Relaxed surfaces of SbZr6TaO17 (Ima2)

Miller indices refer to the conventional cell with roughly a = 41.1 Å, b = 5.0 Å, c = 5.3 Å. A slab's termination, or an adsorbate's site, needn't be the most stable one. Unless it was free, the lattice is the bulk crystal's, which may come from another functional.

A (811) slab (136 O, 8 Sb, 8 Ta and 48 Zr atoms), relaxed in r2SCAN with the first 78 atoms held:
200
Lattice="7.2785 0 0 2.6278 25.3174 0 0 0 26.8085" pbc="T T F"
O 7.219 23.335 11.279
Zr 5.998 9.588 11.441
Zr 2.618 3.324 11.521
Zr 2.252 9.522 11.536
Zr 6.171 3.271 11.596
Zr 0.952 6.306 11.674
O 2.777 11.77 11.665
Zr 5.745 16.28 11.696
Zr 5.413 22.461 11.736
Zr 9.137 22.513 11.661
Ta 4.884 0.083 11.844
Zr 4.475 6.235 11.777
Zr 1.999 16.214 11.79
O 3.797 17.12 11.775
Ta 1.169 0.036 11.911
O 6.435 5.393 11.858
O 7.691 10.751 11.92
Zr 4.086 19.266 11.885
Zr 7.608 19.195 11.988
Sb 4.569 12.596 12.051
Sb 8.208 12.596 12.051
O 6.712 1.196 12.286
O 2.8 7.468 12.318
O 5.817 20.461 12.379
O 5.697 24.993 12.426
O 4.315 4.199 12.484
O 5.593 7.938 12.521
O 1.842 14.23 12.485
O 6.417 13.242 12.695
O 7.598 17.05 12.748
O 1.869 1.884 12.786
O 2.29 19.406 12.806
O 3.648 23.342 12.751
O 1.636 4.68 12.876
O 4.854 10.809 13.037
O 8.389 21.817 13.448
O 8.271 24.338 13.361
O 4.591 1.32 13.591
O 2.095 9.548 13.638
O 5.34 15.831 13.616
O 6.576 3.351 13.695
O 7.942 7.144 13.654
O 4.052 13.351 13.74
O 4.77 18.693 13.824
O 5.953 22.521 13.923
O 2.547 16.182 13.988
O 4.465 6.253 14.052
O 8.493 12.281 14.068
O 7.449 19.226 14.142
O 3.648 25.252 14.088
O 3.833 21.253 14.253
Zr 2.612 7.506 14.415
Zr 6.51 1.242 14.494
Zr 6.144 7.44 14.51
Zr 2.785 1.189 14.569
Zr 4.844 4.224 14.648
O 6.67 9.688 14.638
Zr 5.751 20.431 14.635
Zr 2.359 14.198 14.67
O 7.689 15.037 14.749
Zr 9.305 20.378 14.71
O 3.048 3.311 14.832
Zr 1.089 4.152 14.751
Zr 5.891 14.132 14.764
Ta 4.126 23.318 14.818
O 4.305 8.669 14.894
Zr 7.978 17.184 14.859
Ta 7.689 23.271 14.884
Sb 1.182 10.514 15.025
Sb 4.821 10.514 15.025
Zr 4.222 17.112 14.962
O 6.692 5.385 15.292
O 5.953 24.431 15.26
O 2.431 18.378 15.353
O 9.589 22.91 15.399
O 0.929 2.117 15.458
O 2.206 5.855 15.494
O 5.734 12.147 15.459
O 5.323 1.128 7.626
O 7.354 11.309 7.648
O 4.055 5.382 7.698
O 8.642 13.751 7.716
O 4.816 20.126 7.667
O 6.155 7.618 7.758
O 4.231 10.352 7.844
O 3.45 17.603 7.764
O 4.161 23.019 7.803
O 0.751 3.894 7.987
O 7.754 16.676 8.101
O 9.297 20.345 8.145
O 7.129 23.462 8.066
O 2.797 1.207 8.172
O 0.584 0.27 8.254
O 2.492 7.625 8.328
Zr 5.853 5.497 8.547
Zr 4.387 8.485 8.642
Zr 5.621 11.586 8.569
Zr 1.752 11.897 8.552
O 6 13.919 8.559
Zr 5.141 18.424 8.602
O 7.114 19.277 8.63
Zr 5.258 24.38 8.585
Zr 2.283 5.189 8.666
O 3.738 12.851 8.66
Zr 9.112 18.351 8.675
Zr 7.854 8.298 8.846
Zr 8.772 24.561 8.806
Sb 7.784 14.967 8.879
Zr 3.753 21.311 8.854
Zr 7.525 21.312 8.898
Ta 4.505 1.951 9.015
Ta 1.017 2.098 8.95
Sb 4.219 14.663 9.203
O 2.872 3.291 9.317
O 7.786 6.277 9.404
O 6.226 9.59 9.401
O 9.207 22.617 9.359
O 1.735 10.032 9.48
O 5.156 16.282 9.468
O 5.313 3.951 9.636
O 6.504 1.845 9.712
O 2.436 15.302 9.707
O 4.473 0.08 9.817
O 3.725 19.163 9.827
O 5.7 21.681 9.783
O 5.031 6.813 9.896
O 8.081 12.804 10.104
O 1.75 1.277 10.523
O 4.52 24.037 10.457
O 4.03 9.2 10.621
O 5.411 11.621 10.634
O 8.74 17.897 10.644
O 0.735 3.609 10.661
O 2.728 5.522 10.666
O 7.385 15.358 10.738
O 8.11 20.803 10.825
O 9.339 24.606 10.945
O 7.872 8.316 11.001
O 4.512 14.32 11.118
O 5.953 18.221 11.065
O 3.564 21.349 11.146
O 4.389 2.022 11.158
O 3.059 11.172 15.693
O 7.537 21.271 15.691
O 8.411 25.088 15.741
O 4.154 14.934 15.772
O 6.158 17.107 15.826
O 5.497 2.601 15.856
O 1.611 8.751 16.018
O 4.95 19.423 16.188
O 4.879 22.098 16.288
O 6.298 7.545 16.518
O 3.197 1.289 16.632
O 4.555 5.155 16.61
O 1.891 13.688 16.561
O 3.822 24.48 16.588
O 7.959 11.247 16.711
O 2.581 20.52 16.745
O 6.356 14.079 16.902
O 8.665 16.622 16.914
O 7.696 19.041 16.97
O 1.007 4.213 17.068
O 5.237 10.196 17.123
O 7.48 23.169 17.168
O 4.033 17.138 17.293
Zr 2.752 5.244 17.47
Zr 6.465 5.352 17.504
Zr 9.183 24.456 17.52
Zr 1.538 2.047 17.611
Zr 6.256 12.159 17.583
Zr 5.823 18.487 17.605
Zr 2.414 18.587 17.56
Ta 8.068 21.126 17.715
Zr 5.684 24.535 17.674
O 6.93 1.235 17.794
Zr 4.991 2.126 17.752
Zr 2.369 12.144 17.83
Zr 4.498 15.164 17.843
O 3.558 7.863 17.877
Zr 8.074 15.064 17.923
Ta 4.257 21.43 17.943
Sb 5.476 8.38 17.987
Sb 1.673 8.579 17.975
O 4.349 12.82 18.14
O 1.313 6.684 18.196
O 6.23 20.738 18.221
O 3.127 3.399 18.256
O 2.37 22.393 18.279
O 4.825 0.127 18.398
O 5.965 3.76 18.491
O 2.406 10.24 18.59
O 6.238 16.023 18.587
O 4.11 19.483 18.594
O 7.177 9.177 18.655
O 7.872 12.833 18.698
O 2.075 0.558 18.79
O 2.681 15.01 18.753
O 4.91 22.931 18.806
O 5.704 6.713 18.908
O 8.759 19.881 18.961

A (811) slab (136 O, 8 Sb, 8 Ta and 48 Zr atoms), relaxed in r2SCAN with the first 80 atoms held:
200
Lattice="7.2785 0 0 2.6278 25.3174 0 0 0 26.572" pbc="T T F"
O 8.814 24.512 11.101
O 7.288 8.264 11.202
O 3.453 14.583 11.165
O 7.481 20.611 11.181
O 3.81 2.239 11.255
O 7.472 4.265 11.366
Zr 8.879 15.835 11.528
Zr 5.498 9.571 11.608
Zr 5.132 15.769 11.623
Zr 2.112 3.443 11.748
Zr 1.774 9.519 11.683
Zr 5.666 3.391 11.823
Zr 3.833 12.554 11.761
O 5.658 18.018 11.751
Zr 8.626 22.528 11.783
Ta 7.765 6.33 11.931
O 2.037 11.64 11.945
Zr 7.356 12.482 11.864
Zr 4.879 22.462 11.877
O 6.677 23.367 11.862
Zr 4.338 0.196 11.972
Ta 4.05 6.283 11.998
O 3.293 16.998 12.007
Zr 0.583 0.125 12.075
Sb 3.81 18.843 12.138
Sb 7.449 18.843 12.138
O 2.314 7.444 12.373
O 5.681 13.715 12.405
O 6.07 1.391 12.466
O 5.95 5.923 12.513
O 7.196 10.447 12.571
O 8.473 14.185 12.608
O 4.722 20.477 12.572
O 3.901 4.272 12.838
O 9.297 19.489 12.782
O 3.2 23.297 12.835
O 2.542 0.336 12.893
O 4.749 8.131 12.873
O 4.517 10.928 12.963
O 7.734 17.056 13.124
O 1.246 5.268 13.448
O 1.363 2.747 13.535
O 7.472 7.567 13.678
O 3.544 13.392 13.741
O 4.975 15.795 13.725
O 8.22 22.078 13.703
O 2.178 9.598 13.782
O 6.932 19.598 13.827
O 7.651 24.941 13.911
O 6.206 3.451 14.01
O 7.345 12.501 14.139
O 5.428 22.429 14.075
O 0.423 0.156 14.229
O 3.901 6.182 14.175
O 4.095 18.528 14.155
O 4.085 2.183 14.34
Zr 5.492 13.753 14.502
Zr 2.112 7.489 14.581
Zr 1.746 13.687 14.597
Zr 6.004 1.361 14.722
Zr 5.666 7.436 14.656
Zr 7.725 10.471 14.735
O 2.272 15.935 14.725
Zr 2.279 1.308 14.797
Zr 3.969 10.4 14.837
Zr 5.24 20.445 14.757
O 3.291 21.285 14.836
Ta 4.379 4.248 14.905
O 5.929 9.558 14.919
Zr 8.771 20.379 14.851
Zr 3.58 23.431 14.946
Ta 0.663 4.201 14.971
O 7.185 14.916 14.981
Zr 7.103 23.36 15.049
Sb 4.063 16.761 15.112
Sb 7.702 16.761 15.112
O 6.206 5.361 15.347
O 2.294 11.633 15.379
O 5.311 24.626 15.44
O 2.564 3.84 15.486
O 0.837 6.971 7.698
O 8.026 9.743 7.671
O 2.893 17.573 7.746
O 5.047 1.043 7.779
O 1.806 13.781 7.816
O 4.272 19.996 7.816
O 7.051 16.469 7.934
O 6.337 23.869 7.86
O 4.476 3.967 7.968
O 6.878 12.169 7.99
O 3.661 10.17 8.071
O 7.349 4.265 8.228
O 5.667 7.538 8.191
O 2.274 1.281 8.259
O 3.385 22.908 8.255
O 3.494 6.519 8.424
O 5.216 13.942 8.479
Zr 1.434 11.506 8.566
Zr 8.397 17.699 8.639
Zr 4.592 18.088 8.623
O 8.879 20.208 8.626
O 0.081 0.204 8.69
Zr 5.536 5.423 8.711
Zr 7.252 14.469 8.69
Zr 8.035 24.668 8.739
Ta 7.506 8.363 8.801
Zr 5.129 11.507 8.801
O 6.611 19.071 8.792
Zr 4.716 24.601 8.767
Zr 1.687 5.524 8.899
Zr 0.505 2.279 8.994
Zr 4.009 2.287 8.967
Ta 3.961 8.397 9.011
Zr 3.345 14.482 8.977
Sb 3.396 21.173 8.994
Sb 7.113 20.9 9.272
O 5.748 9.577 9.429
O 2.187 3.517 9.509
O 1.781 15.822 9.489
O 2.059 8.231 9.647
O 3.345 12.452 9.557
O 4.53 16.342 9.635
O 8.014 22.55 9.583
O 5.335 21.542 9.843
O 5.953 2.499 9.944
O 3.947 0.063 9.951
O 7.335 6.269 9.966
O 8.1 10.543 10.115
O 7.998 13.229 10.103
O 3.702 19.126 10.206
O 4.778 4.924 10.57
O 4.607 7.482 10.607
O 6.881 15.512 10.747
O 8.318 17.889 10.74
O 3.624 9.807 10.758
O 5.585 11.789 10.787
O 4.331 24.15 10.77
O 2.988 21.64 10.856
O 1.086 1.713 10.965
O 2.327 5.526 11.073
O 3.787 8.382 15.594
O 8.588 18.407 15.628
O 5.096 12.136 15.681
O 0.555 2.089 15.847
O 5.929 17.445 15.827
O 1.384 6.011 15.86
O 7.062 21.182 15.864
O 1.07 8.822 15.974
O 9.096 23.481 15.971
O 4.48 15.023 16.131
O 5.215 2.968 16.335
O 5.458 0.468 16.526
O 1.865 13.796 16.643
O 4.032 5.374 16.679
O 7.442 11.382 16.737
O 4.824 20.009 16.704
O 6.003 7.515 16.762
O 3.559 17.535 16.795
O 9.244 20.336 17.048
O 4.225 22.923 17.012
O 2.825 1.48 17.103
O 7.636 4.1 17.116
O 3.886 10.46 17.197
O 8.098 16.47 17.236
O 6.922 23.325 17.247
Zr 5.638 11.527 17.577
Zr 2.074 11.622 17.592
Zr 5.414 24.729 17.589
Zr 2.097 5.482 17.663
Zr 4.371 8.362 17.69
Zr 9.148 18.37 17.688
Ta 0.977 2.318 17.782
Zr 5.826 5.543 17.753
Zr 8.806 24.42 17.826
O 2.5 7.485 17.935
Zr 7.829 8.437 17.853
Zr 5.276 18.29 17.889
Zr 7.35 21.312 17.919
Ta 4.787 2.124 17.953
O 6.385 14.052 17.985
Zr 3.746 21.255 17.996
O 3.504 25.296 18.048
Sb 8.322 14.618 18.127
Sb 4.517 14.786 18.075
O 4.129 12.899 18.318
O 7.212 19.116 18.256
O 5.996 9.625 18.361
O 7.642 6.374 18.479
O 6.602 1.861 18.611
O 1.576 10.006 18.595
O 9.026 22.397 18.626
O 5.289 16.462 18.691
O 4.401 0.151 18.757
O 2.033 3.446 18.76
O 4.803 3.734 18.774
O 2.774 15.443 18.755
O 3.532 19.096 18.782
O 4.857 6.776 18.893
O 5.567 21.395 18.878
O 8.57 12.939 19.033

A (411) slab (102 O, 6 Sb, 6 Ta and 36 Zr atoms), relaxed in r2SCAN with the first 57 atoms held:
150
Lattice="7.2785 0 0 3.1335 21.9728 0 0 0 25.9411" pbc="T T F"
O 1.363 5.525 10.927
O 2.542 3.03 10.962
O 8.867 16.938 11.005
O 6.206 6.331 11.193
O 3.81 11.476 11.341
O 0.572 0.747 11.543
O 8.409 12.046 11.588
O 7.436 14.628 11.67
Ta 4.379 7.34 11.839
O 4.085 5.2 11.854
Ta 7.942 7.314 11.916
O 6.164 17.343 11.929
O 6.206 8.532 11.964
O 5.023 2.62 12.134
Sb 4.316 18.243 12.078
Sb 7.955 18.243 12.078
O 5.228 19.933 12.053
O 7.702 3.219 12.296
O 1.363 9.329 12.259
O 3.959 13.878 12.294
Zr 9.385 15.182 12.305
Zr 6.004 4.512 12.445
Zr 5.638 15.144 12.414
Zr 2.279 4.482 12.531
O 2.564 7.106 12.509
O 3.799 16.431 12.451
O 9.803 19.039 12.523
O 6.07 10.988 12.736
O 8.726 21.78 12.708
O 2.8 0.246 12.972
O 4.085 9.004 13.186
O 7.793 5.604 13.269
Zr 4.338 12.086 13.418
Zr 0.952 1.447 13.539
Zr 7.861 12.045 13.536
O 8.24 16.79 13.511
O 7.438 19.427 13.5
O 5.138 6.729 13.587
Zr 4.475 1.406 13.657
O 2.683 2.73 13.692
O 6.186 13.378 13.723
O 2.542 11.257 13.842
O 8.979 13.886 13.791
O 7.793 7.805 14.04
O 3.797 21.323 14.014
Zr 6.004 9.173 14.077
O 4.601 18.486 14.105
Zr 2.279 9.143 14.163
Zr 5.745 20.494 14.165
Zr 9.277 20.456 14.274
O 6.435 1.831 14.388
O 5.255 4.325 14.353
O 5.481 15.738 14.431
O 2.82 5.132 14.62
O 7.702 10.277 14.767
O 5.023 10.846 15.015
O 7.598 21.52 14.97
O 4.84 7.079 7.549
O 4.816 18.041 7.525
O 2.292 7.287 7.901
O 3.512 15.743 8.207
O 7.457 6.372 8.432
O 2.26 9.554 8.501
O 9.432 18.42 8.459
O 8.456 21.04 8.475
O 1.159 3.828 8.604
Ta 7.947 8.309 8.649
Ta 3.978 8.382 8.591
O 4.718 10.202 8.662
O 7.409 15.031 8.71
Sb 3.985 19.194 8.746
O 4.006 4.381 8.812
Zr 5.349 16.283 8.782
O 7.146 17.557 8.766
Sb 7.622 19.427 8.814
Zr 2.143 5.432 9.01
Zr 9.01 16.26 9.042
O 5.762 20.142 9.015
Zr 5.613 5.801 9.131
O 1.683 1.048 9.281
O 6.073 8.261 9.319
O 2.251 12.335 9.341
O 6.143 1.541 9.626
O 7.527 10.236 9.651
O 3.909 6.771 9.905
O 5.884 12.472 9.974
Zr 7.788 13.283 10.029
O 3.44 20.56 9.951
Zr 0.648 2.601 10.095
Zr 4.423 2.729 10.13
O 4.294 17.824 10.11
O 6.108 4.002 10.224
Zr 3.916 13.178 10.208
O 1.409 7.964 10.27
O 2.307 14.63 10.321
O 5.094 15.063 10.304
O 4.043 0.586 10.54
Zr 5.666 10.239 10.485
Zr 2.113 10.359 10.566
O 3.861 8.983 10.653
O 7.879 19.655 10.722
Zr 5.327 21.762 10.665
Zr 9.097 21.818 10.652
O 4.029 13.368 15.115
O 0.646 3.901 15.28
Ta 4.524 6.104 15.447
O 2.789 7.358 15.441
O 2.814 16.15 15.436
Ta 1.001 6.038 15.484
O 9.192 18.781 15.458
O 5.316 8.102 15.647
Sb 4.648 16.982 15.609
O 1.55 1.491 15.687
O 4.264 1.99 15.746
O 7.796 12.697 15.731
Sb 8.285 17.046 15.652
Zr 2.627 3.446 15.822
Zr 2.222 13.878 15.824
Zr 6.069 3.325 15.903
Zr 5.947 14.032 15.857
O 6.398 5.762 16.019
O 6.48 17.946 16.018
O 2.67 9.828 16.111
O 7.799 15.227 16.076
O 5.334 20.693 16.15
O 9.76 21.076 16.382
O 4.351 4.371 16.604
Zr 8.294 10.873 16.836
Zr 4.717 0.316 16.937
O 1.835 5.179 16.931
O 7.945 7.551 16.883
Zr 4.473 11.136 16.932
O 5.044 15.562 16.873
O 4.157 18.245 17.02
Zr 1.002 0.312 17.139
O 6.414 10.134 17.187
O 2.591 12.292 17.167
O 5.539 12.731 17.317
O 6.418 1.498 17.372
O 4.363 6.863 17.487
Zr 2.669 8.238 17.451
Zr 5.981 8.178 17.483
O 8.702 17.549 17.54
Zr 9.619 19.297 17.48
Zr 5.762 19.483 17.58
O 2.921 0.612 17.855
O 7.697 20.245 17.856
O 4.3 9.371 18.126
O 1.504 9.607 18.346
O 4.109 20.336 18.421

A (101) slab (68 O, 4 Sb, 4 Ta and 24 Zr atoms), relaxed in r2SCAN with the first 40 atoms held:
100
Lattice="4.9647 0 0 2.4823 20.9085 0 0 0 26.6587" pbc="T T F"
O 3.954 7.075 11.24
Sb 2.482 0.412 11.409
O 3.53 2.021 11.475
O 1.702 10.889 11.583
O 3.93 4.537 11.749
Zr 2.545 13.389 11.664
Zr 4.879 15.946 11.701
O 3.917 19.781 11.879
O 1.633 6.555 12.046
O 5.911 17.825 12.031
Zr 2.545 8.49 12.292
Ta 4.909 10.996 12.42
O 5.637 13.031 12.439
O 1.336 1.489 12.741
O 3.517 17.416 12.779
Zr 2.561 3.443 12.917
O 3.493 14.831 12.928
Zr 4.879 6.026 12.974
O 5.637 9.033 12.952
O 6.111 20.615 12.97
O 3.46 12.299 13.41
O 5.814 15.538 13.576
Zr 4.886 18.769 13.633
O 3.46 9.986 13.707
O 0.946 4.291 13.768
O 3.493 7.414 13.879
Sb 4.965 0.751 14.048
O 3.917 2.36 14.115
O 5.745 11.228 14.223
Zr 4.902 13.728 14.303
Zr 2.568 16.285 14.341
O 3.517 4.876 14.388
O 3.53 20.12 14.519
O 0.85 6.894 14.685
O 6.501 18.164 14.671
Zr 4.902 8.829 14.932
Ta 2.538 11.335 15.059
O 1.81 13.37 15.078
O 1.146 1.828 15.381
O 3.93 17.754 15.419
O 3.778 16.67 7.686
O 6.028 19.816 7.714
O 6.104 14.535 8.132
O 3.606 11.861 8.298
Zr 4.848 18.073 8.437
O 4.213 1.769 8.593
O 3.668 9.193 8.699
Sb 7.196 20.878 8.797
O 6.02 10.776 8.863
Zr 5.132 12.884 9.022
Zr 2.545 15.552 9
O 3.459 19.43 9.135
O 3.695 4.463 9.19
O 0.996 6.434 9.246
O 6.507 17.415 9.331
Ta 2.75 10.695 9.585
Zr 5.014 8.238 9.759
O 1.921 12.829 9.929
O 1.214 1.029 10.024
Zr 4.721 3.158 10.142
O 4.043 14.526 10.155
O 3.988 17.185 10.238
Zr 2.455 5.672 10.265
O 1.834 8.716 10.406
O 6.27 20.23 10.407
O 4.071 11.979 10.852
O 1.483 3.923 11.012
O 6.654 15.326 10.982
Zr 2.56 18.384 10.968
O 4.037 9.633 11.213
Zr 4.774 3.713 15.513
Zr 2.554 6.365 15.512
O 3.997 15.175 15.518
O 3.795 0.043 15.748
O 1.669 9.576 15.837
O 4.157 12.586 15.967
Zr 2.501 19.168 16.257
O 1.366 4.628 16.419
O 3.897 7.658 16.431
O 6.657 15.617 16.386
O 3.908 10.222 16.525
Sb 2.325 1.048 16.732
O 3.583 2.564 16.822
Zr 5.062 16.634 16.848
Zr 2.988 14.053 16.965
O 1.878 12.107 17.073
O 3.75 5.127 17.173
O 3.903 20.366 17.241
O 1.543 7.285 17.293
O 6.261 18.21 17.445
Ta 5.143 11.443 17.527
Zr 2.581 8.959 17.728
O 4.019 15.475 18.026
Zr 2.209 3.994 18.086
Zr 4.858 6.575 18.136
O 1.539 2.123 18.177
O 5.942 9.978 18.495
O 4.227 12.59 18.547
O 3.713 7.885 19.031
O 0.995 5.138 19.121
